Relaxed surfaces of K2N2O5 (P1)

Miller indices refer to the conventional cell with roughly a = 5.3 Å, b = 5.3 Å, c = 6.6 Å, alpha = 67.2°, beta = 69.2°, gamma = 62.9°. A slab's termination, or an adsorbate's site, needn't be the most stable one. Unless it was free, the lattice is the bulk crystal's, which may come from another functional.

A (01-1) slab (8 K, 8 N and 20 O atoms), relaxed in r2SCAN with the first 18 atoms held:
36
Lattice="5.2546 0 0 0.5099 8.7263 0 0 0 26.5758" pbc="T T F"
O 4.522 7.547 10.983
O 1.107 3.307 11.071
O 1.422 7.684 11.202
N 5.196 3.025 11.451
N 5.582 7.173 11.532
K 2.56 0.997 11.915
K 2.912 5.291 11.856
O 5.109 2.075 12.267
O 5.554 6.256 12.389
O 1.669 4.113 14.187
O 4.018 8.599 14.274
O 3.824 4.249 14.406
N 2.729 3.739 14.736
N 2.853 8.317 14.654
K 5.313 1.857 15.06
K 5.471 6.289 15.119
O 2.765 7.366 15.47
O 2.701 2.822 15.592
O 1.683 2.214 7.817
O 3.849 2.297 7.993
O 4.041 6.723 8.033
N 2.745 1.838 8.351
N 2.878 6.472 8.407
K 5.479 4.367 8.532
K 0.609 8.679 8.597
O 2.755 5.447 9.142
O 2.708 0.954 9.253
O 4.033 0.8 17.667
O 1.062 5.329 17.655
O 0.947 0.837 17.761
N 5.14 5.019 17.989
N 5.105 0.351 18.137
K 2.961 7.249 18.13
K 2.499 2.983 18.228
O 5.033 3.995 18.699
O 5.597 8.13 18.953

A (10-1) slab (8 K, 8 N and 20 O atoms), relaxed in r2SCAN with the first 18 atoms held:
36
Lattice="5.2748 0 0 -0.3155 8.4496 0 0 0 26.9621" pbc="T T F"
O 4.009 1.109 11.076
O 0.899 1.043 11.217
O 0.462 5.193 11.191
N 5.069 1.467 11.636
N 4.662 5.617 11.685
K 2.393 3.321 12.002
K 2.182 7.424 12.009
O 4.778 6.563 12.504
O 5.035 2.277 12.591
O 1.127 4.43 14.371
O 3.169 0.064 14.487
O 3.291 4.364 14.513
N 2.187 4.788 14.932
N 2.095 0.488 14.98
K 4.889 2.296 15.304
K 4.785 6.642 15.298
O 2.211 1.434 15.799
O 2.152 5.598 15.887
O 1.325 6.278 7.829
O 3.493 6.218 7.965
O 3.48 1.924 8.077
N 2.389 6.631 8.374
N 2.374 2.309 8.504
K 5.111 4.166 8.577
K 0.053 0.02 8.671
O 2.411 3.301 9.291
O 2.353 7.443 9.342
O 0.239 3.251 17.92
O 0.383 7.663 17.937
O 3.488 7.67 17.899
N 4.411 3.668 18.369
N 4.563 8.086 18.392
K 2.237 1.445 18.463
K 1.907 5.518 18.506
O 4.474 4.67 19.114
O 4.867 0.49 19.304

A (112) slab (8 K, 8 N and 20 O atoms), relaxed in r2SCAN with the first 18 atoms held:
36
Lattice="5.4952 0 0 0.1847 8.5257 0 0 0 26.1657" pbc="T T F"
O 3.187 3.411 10.915
K 0.581 8.453 11.287
K 0.447 4.19 11.413
N 3.169 6.78 11.46
N 3.191 2.419 11.678
O 4.284 6.405 11.899
O 2.111 1.897 12.038
O 2.167 6.3 12.048
O 4.278 1.969 12.115
O 0.459 0.195 14.05
K 3.348 5.237 14.422
K 3.214 0.974 14.548
N 0.441 3.565 14.595
N 0.648 7.729 14.813
O 1.556 3.189 15.034
O 4.934 3.085 15.183
O 5.063 7.207 15.173
O 1.734 7.279 15.251
O 0.449 6.609 7.612
K 3.153 2.955 8.319
N 0.426 5.555 8.277
N 0.238 1.397 8.352
K 3.185 7.273 8.544
O 4.824 5.024 8.588
O 1.354 0.933 8.698
O 1.501 5.031 8.673
O 4.732 0.809 8.841
O 3.361 5.525 17.109
N 3.013 0.54 17.462
O 4.223 0.234 17.595
K 0.594 2.192 17.737
K 0.556 6.454 17.794
N 3.336 4.622 17.986
O 2.382 8.494 18.214
O 2.237 4.198 18.403
O 4.412 4.177 18.443

A (100) slab (12 K, 12 N and 30 O atoms), relaxed in r2SCAN with the first 22 atoms held:
54
Lattice="5.2748 0 0 -0.1408 12.1927 0 0 0 29.2629" pbc="T T F"
O 4.778 3.469 12.298
K 2.182 4.461 12.348
O 2.07 9.566 12.298
K 4.749 10.558 12.348
O 1.127 0.665 12.716
O 3.694 6.761 12.716
O 3.291 0.533 12.8
O 0.583 6.629 12.8
N 2.187 0.663 13.381
N 4.754 6.759 13.381
O 2.152 0.828 14.623
O 4.719 6.924 14.623
K 4.785 2.025 14.692
K 2.077 8.121 14.692
O 2.854 4.038 15.021
O 0.146 10.134 15.021
N 1.779 4.128 15.665
N 4.346 10.224 15.665
O 1.896 4.482 16.866
K 4.574 5.474 16.915
O 4.463 10.578 16.866
K 1.866 11.57 16.915
K 5.13 3.175 7.728
O 0.844 0.597 8.099
O 3.962 0.774 8.159
O 2.571 4.053 8.176
O 0.997 5.509 8.477
N 5.031 0.362 8.671
N 2.116 5.04 8.802
O 2.756 5.549 9.75
O 4.869 11.945 9.771
K 2.369 0.902 10.239
K 5.037 7.199 10.169
O 0.461 2.99 10.463
O 3.12 8.975 10.552
N 4.671 3.014 11.129
N 2.026 9.055 11.139
O 0.46 1.677 17.123
O 0.853 7.736 17.328
O 3.021 7.651 17.376
O 3.655 1.381 17.667
N 4.868 1.235 17.923
N 1.922 7.696 17.991
O 5.251 0.658 18.962
K 1.918 3.044 19.101
O 1.897 7.73 19.234
K 4.546 9.101 19.185
O 4.559 3.957 19.43
O 2.467 10.793 19.798
N 4.348 3.186 20.41
N 1.382 10.843 20.435
O 0.058 2.923 21.13
K 4.211 0.402 21.395
O 1.384 11.585 21.446
